Relaxed point defects in Lu2YN3 (P-3m1)

Each is one defect in a periodic cell, named by the atoms that it adds and removes. Nearby atoms may have rearranged, and its site needn't be the most stable one. Unless it was free, the lattice is the bulk crystal's, which may come from another functional.

One N vacancy (Lu24N35Y12), relaxed in r2SCAN:
71
Lattice="6.7735 0 -8.2983 -3.3867 5.866 -8.2983 0 0 24.8948" pbc="T T T"
N 0.011 5.865 -12.448
Lu 3.385 3.836 -11.044
N 1.697 4.891 -9.741
N 5.085 0.976 -6.856
N -0.013 3.918 -6.861
N 3.383 3.911 -6.868
Lu -1.629 4.85 -5.552
Lu 3.394 1.95 -5.507
Lu 1.709 4.885 -5.513
N -1.698 2.943 -4.15
N 1.693 2.933 -4.149
N 5.085 2.923 -4.149
Lu 1.677 0.981 -2.785
Lu -0.007 3.916 -2.791
Lu 3.377 3.922 -2.791
Lu 5.016 1.016 -2.746
N 3.4 1.948 -1.438
N 0.003 1.955 -1.43
N -1.698 4.89 -1.442
N 1.696 4.885 -1.43
Y 0 0 0.017
Y 3.387 0 0
Y -1.693 2.933 0
Y 1.696 2.938 -0.01
Y 5.077 2.938 0.01
N 1.69 0.975 1.442
N 5.082 0.98 1.43
N 0.001 3.896 1.438
N 3.391 3.911 1.43
Lu 0.001 2.03 2.746
Lu 3.379 1.952 2.791
Lu -1.699 4.904 2.785
Lu 1.698 4.902 2.791
N 3.376 0.001 4.15
N 1.687 2.924 4.149
Lu 5.094 0.981 5.508
Lu -0.001 3.902 5.507
Lu 3.397 3.923 5.513
Lu 1.759 1.014 5.552
N 3.374 1.947 6.861
N 0.001 1.951 6.856
N -1.692 4.892 6.868
N 1.692 4.892 6.868
Y 0 0 8.281
Y 3.393 0.001 8.308
Y 1.693 2.933 8.298
Y -0.006 5.865 8.289
N 1.694 0.974 9.728
N 5.079 0.974 9.729
N 0.013 3.919 9.736
N 3.386 3.915 9.741
Lu 1.628 4.852 11.044
Lu -0.011 1.943 11.083
Lu 3.387 1.964 11.089
Lu -1.708 4.885 11.089
N 0 0 12.447
N 3.387 0 12.447
N -1.693 2.933 12.447
N 1.7 2.942 12.448
Lu 1.689 0.964 13.806
Lu 5.085 0.962 13.811
Lu 0.008 3.914 13.806
N -0.004 1.955 15.166
N 3.386 1.97 15.159
N -1.696 4.886 15.167
Y 0 0 16.597
Y -1.69 2.928 16.587
Y 1.691 2.928 16.606
N 1.691 0.981 18.027
Lu 0.01 1.944 19.387
N 0 0 20.746
